Relaxed structures: P63/mmc Be(0001) on Fm-3m TiC(100)

15 cells of Be(0001) on 7 of TiC(100), with [1-210] along [01-3]; the film is strained by +1.2% and −2.6% in the plane and +0.1% along its normal. The learned potential PET-MAD placed the film on the substrate, for up to three pairs of terminations. DFT then relaxed up to 6 Å on each side of the interface, with the rest of the substrate held and the rest of the film rigid, and the same atoms of each slab alone.

The interface (Be90C42Ti42), relaxed in r2SCAN+rVV10:
174
Lattice="3.0589 6.1178 0 -9.1767 3.0589 0 0 0 35.84" pbc="T T F"
C -0.001 0 7.044
C -6.119 3.059 7.044
C -3.06 3.059 7.044
C -0.001 3.059 7.044
C -6.119 6.118 7.044
C -3.06 6.118 7.044
C -0.001 6.118 7.044
Ti -4.59 1.53 7.145
Ti -1.531 1.53 7.145
Ti -7.649 4.589 7.145
Ti -4.59 4.589 7.145
Ti -1.531 4.589 7.145
Ti 1.528 4.589 7.145
Ti -4.59 7.648 7.145
Ti -0.001 0.002 9.234
C -1.531 1.529 9.217
Ti -6.119 3.061 9.234
Ti -3.06 3.061 9.234
Ti -0.001 3.061 9.234
C -7.649 4.588 9.217
C -4.59 4.588 9.217
C -1.531 4.588 9.217
C 1.528 4.588 9.217
Ti -6.119 6.12 9.234
Ti -3.06 6.12 9.234
Ti -0.001 6.12 9.234
C -4.59 7.647 9.217
C -1.531 7.647 9.217
Ti -4.589 1.532 11.378
Ti -1.53 1.532 11.378
C -6.118 3.058 11.371
C -3.059 3.058 11.371
C 0 3.058 11.371
Ti -7.648 4.591 11.378
Ti -4.589 4.591 11.378
Ti -1.53 4.591 11.378
Ti 1.528 4.591 11.378
C -6.118 6.117 11.371
C -3.059 6.117 11.371
C 0 6.117 11.371
C 3.058 6.117 11.371
Ti -4.589 7.649 11.378
Ti -6.117 3.041 13.508
Ti -3.052 3.058 13.509
Ti -0.003 3.072 13.515
C -4.585 4.586 13.548
C -1.517 4.589 13.537
Ti -6.117 6.127 13.506
Ti -3.047 6.121 13.523
Ti -0.005 6.112 13.523
C -4.592 7.647 13.541
C -1.532 7.642 13.533
Ti -6.113 9.169 13.51
C -1.527 1.534 13.559
C -7.649 4.589 13.551
C 1.533 4.591 13.562
Ti -1.515 1.52 15.614
Ti -7.643 4.596 15.6
Ti -4.589 4.59 15.584
Ti 1.531 4.604 15.649
C -0.005 0.017 15.727
C 0.019 3.047 15.722
C -6.116 3.071 15.672
C -3.054 3.059 15.697
Ti -1.54 4.594 15.69
C -6.121 6.101 15.727
C -3.073 6.092 15.711
C 0.033 6.125 15.746
Ti -4.588 7.622 15.664
Ti -1.503 7.637 15.665
Ti -6.117 2.981 17.673
Ti -3.076 3.074 17.746
C -4.611 1.559 17.779
Ti -9.124 3.049 17.768
Ti 0.006 3.124 17.762
C -1.523 4.564 17.81
Ti -6.084 6.112 17.766
Ti -3.039 6.12 17.843
C -4.566 7.653 17.841
Ti -0.055 6.139 17.865
C 1.605 4.592 18.253
C -1.494 1.62 18.397
C -7.615 4.534 18.366
C -4.675 4.55 18.393
Be -4.764 1.802 19.534
Be -1.57 4.415 19.59
Be -4.081 7.752 19.618
Be -5.99 4.074 19.765
Be -7.486 5.678 19.78
Be 1.637 6.419 19.801
Be -6.338 7.65 19.801
Be -2.616 2.025 19.894
Be -0.475 2.263 19.914
Be -8.163 3.57 19.923
Be -3.729 4.004 19.918
Be 0.566 4.445 19.868
Be -4.844 5.804 19.894
Be -2.733 6.143 20.239
Be -0.574 6.24 20.242
Be -6.039 2.478 21.506
Be -6.237 6.32 21.616
Be -5.219 8.37 21.642
Be -0.306 1.042 21.686
Be -3.79 2.651 21.672
Be -1.573 2.887 21.706
Be 0.674 3.08 21.68
Be -7.241 4.325 21.688
Be -4.984 4.508 21.69
Be -2.769 4.74 21.741
Be -0.549 4.898 21.75
Be 1.692 5.119 21.672
Be -2.516 0.871 21.774
Be -3.997 6.556 21.768
Be -1.729 6.776 21.856
Be -4.847 1.956 23.487
Be -2.606 2.138 23.513
Be -0.348 2.337 23.498
Be -8.305 3.562 23.493
Be -6.071 3.768 23.475
Be -3.828 3.976 23.509
Be -1.579 4.18 23.487
Be 0.675 4.376 23.498
Be -7.289 5.607 23.472
Be -5.053 5.799 23.492
Be 1.697 6.417 23.492
Be -6.258 7.634 23.47
Be -4.017 7.865 23.462
Be -2.806 6.018 23.563
Be -0.549 6.22 23.556
Be -0.319 1.047 25.298
Be -6.029 2.474 25.298
Be -3.786 2.678 25.298
Be -1.543 2.882 25.298
Be 0.701 3.086 25.298
Be -7.252 4.31 25.298
Be -5.009 4.514 25.298
Be -2.766 4.717 25.298
Be -0.523 4.921 25.298
Be 1.72 5.125 25.298
Be -6.233 6.349 25.298
Be -3.99 6.553 25.298
Be -1.746 6.757 25.298
Be 0.497 6.961 25.298
Be -5.213 8.388 25.298
Be -4.843 1.937 27.084
Be -2.599 2.141 27.084
Be -0.356 2.345 27.084
Be -8.309 3.568 27.084
Be -6.066 3.772 27.084
Be -3.823 3.976 27.084
Be -1.58 4.18 27.084
Be 0.663 4.384 27.084
Be -7.29 5.608 27.084
Be -5.046 5.811 27.084
Be -2.803 6.016 27.084
Be -0.56 6.219 27.084
Be 1.683 6.423 27.084
Be -6.27 7.647 27.084
Be -4.027 7.851 27.084
Be -0.318 1.046 28.916
Be -6.028 2.474 28.916
Be -3.785 2.678 28.916
Be -1.542 2.882 28.916
Be 0.702 3.086 28.916
Be -7.252 4.309 28.916
Be -5.008 4.513 28.916
Be -2.765 4.717 28.916
Be -0.522 4.921 28.916
Be 1.721 5.125 28.916
Be -6.232 6.348 28.916
Be -3.989 6.552 28.916
Be -1.745 6.756 28.916
Be 0.498 6.96 28.916
Be -5.212 8.388 28.916

The strained slab of P63/mmc Be(0001) alone (Be90), relaxed in r2SCAN+rVV10:
90
Lattice="3.0589 6.1178 0 -9.1767 3.0589 0 0 0 22.4" pbc="T T F"
Be -4.818 1.925 6.605
Be -2.575 2.129 6.605
Be -0.332 2.333 6.605
Be -8.285 3.557 6.605
Be -6.041 3.76 6.605
Be -3.798 3.965 6.605
Be -1.555 4.168 6.605
Be 0.688 4.372 6.605
Be -7.265 5.596 6.605
Be -5.022 5.8 6.605
Be -2.779 6.004 6.605
Be -0.535 6.208 6.605
Be 1.708 6.412 6.605
Be -6.245 7.635 6.605
Be -4.002 7.839 6.605
Be -0.303 1.04 8.464
Be -6.013 2.467 8.464
Be -3.77 2.671 8.464
Be -1.526 2.875 8.464
Be 0.717 3.079 8.464
Be -7.236 4.303 8.464
Be -4.993 4.506 8.464
Be -2.75 4.711 8.464
Be -0.507 4.914 8.464
Be 1.736 5.118 8.464
Be -6.217 6.342 8.464
Be -3.974 6.546 8.464
Be -1.73 6.75 8.464
Be 0.513 6.954 8.464
Be -5.197 8.381 8.464
Be -4.817 1.924 10.281
Be -2.574 2.128 10.281
Be -0.331 2.332 10.281
Be -8.284 3.555 10.281
Be -6.041 3.759 10.281
Be -3.798 3.963 10.281
Be -1.554 4.167 10.281
Be 0.689 4.371 10.281
Be -7.264 5.594 10.281
Be -5.021 5.798 10.281
Be -2.778 6.002 10.281
Be -0.535 6.206 10.281
Be 1.708 6.41 10.281
Be -6.245 7.634 10.281
Be -4.001 7.838 10.281
Be -0.301 1.035 12.087
Be -6.011 2.462 12.087
Be -3.767 2.666 12.087
Be -1.524 2.87 12.087
Be 0.719 3.074 12.087
Be -7.234 4.298 12.087
Be -4.991 4.502 12.087
Be -2.748 4.705 12.087
Be -0.505 4.909 12.087
Be 1.739 5.113 12.087
Be -6.214 6.337 12.087
Be -3.971 6.541 12.087
Be -1.728 6.745 12.087
Be 0.515 6.949 12.087
Be -5.195 8.376 12.087
Be -4.824 1.925 13.873
Be -2.581 2.129 13.873
Be -0.338 2.333 13.873
Be -8.291 3.556 13.873
Be -6.048 3.76 13.873
Be -3.805 3.964 13.873
Be -1.561 4.168 13.873
Be 0.682 4.372 13.873
Be -7.271 5.596 13.873
Be -5.028 5.8 13.873
Be -2.785 6.003 13.873
Be -0.542 6.207 13.873
Be 1.701 6.411 13.873
Be -6.252 7.635 13.873
Be -4.008 7.839 13.873
Be -0.3 1.034 15.706
Be -6.01 2.462 15.706
Be -3.766 2.666 15.706
Be -1.523 2.87 15.706
Be 0.72 3.074 15.706
Be -7.233 4.297 15.706
Be -4.99 4.501 15.706
Be -2.747 4.705 15.706
Be -0.504 4.909 15.706
Be 1.74 5.113 15.706
Be -6.214 6.336 15.706
Be -3.97 6.54 15.706
Be -1.727 6.744 15.706
Be 0.516 6.948 15.706
Be -5.194 8.376 15.706
